Relaxed crystal structures

TaIn5S2 (P-6m2), relaxed in r2SCAN:
{"group": "P-6m2", "cell": {"a": 3.301, "c": 20.134}, "sites": [["In", "1e", "2/3", "1/3", 0], ["In", "2h", "1/3", "2/3", 0.1376], ["In", "2g", 0, 0, 0.2847], ["Ta", "1d", "1/3", "2/3", 0.5], ["S", "2g", 0, 0, 0.4224]]}

Pd5InS (P4/mmm), relaxed in r2SCAN:
{"group": "P4/mmm", "cell": {"a": 3.995, "c": 6.93}, "sites": [["Pd", "1a", 0, 0, 0], ["Pd", "4i", 0, 0.5, 0.2906], ["In", "1c", 0.5, 0.5, 0], ["S", "1b", 0, 0, 0.5]]}

Pd4In2S (P4/mmm), relaxed in r2SCAN:
{"group": "P4/mmm", "cell": {"a": 4.427, "c": 6.195}, "sites": [["In", "1a", 0, 0, 0], ["Pd", "4i", 0, 0.5, 0.2703], ["In", "1c", 0.5, 0.5, 0], ["S", "1b", 0, 0, 0.5]]}

Hf2InS (P-6m2), relaxed in r2SCAN:
{"group": "P-6m2", "cell": {"a": 3.314, "c": 8.303}, "sites": [["Hf", "2g", 0, 0, 0.2072], ["S", "1c", "1/3", "2/3", 0], ["In", "1f", "2/3", "1/3", 0.5]]}

Zr4InC2S (P-6m2), relaxed in r2SCAN:
{"group": "P-6m2", "cell": {"a": 3.396, "c": 13.588}, "sites": [["In", "1e", "2/3", "1/3", 0], ["Zr", "2h", "1/3", "2/3", 0.1838], ["C", "2g", 0, 0, 0.2737], ["Zr", "2i", "2/3", "1/3", 0.365], ["S", "1d", "1/3", "2/3", 0.5]]}

Hf4InC2S (P-6m2), relaxed in r2SCAN:
{"group": "P-6m2", "cell": {"a": 3.346, "c": 13.389}, "sites": [["In", "1e", "2/3", "1/3", 0], ["Hf", "2h", "1/3", "2/3", 0.1838], ["C", "2g", 0, 0, 0.274], ["Hf", "2i", "2/3", "1/3", 0.3643], ["S", "1d", "1/3", "2/3", 0.5]]}

Ti4InC2S (P-6m2), relaxed in r2SCAN:
{"group": "P-6m2", "cell": {"a": 3.165, "c": 12.678}, "sites": [["In", "1e", "2/3", "1/3", 0], ["Ti", "2h", "1/3", "2/3", 0.1901], ["C", "2g", 0, 0, 0.2755], ["Ti", "2i", "2/3", "1/3", 0.3657], ["S", "1d", "1/3", "2/3", 0.5]]}
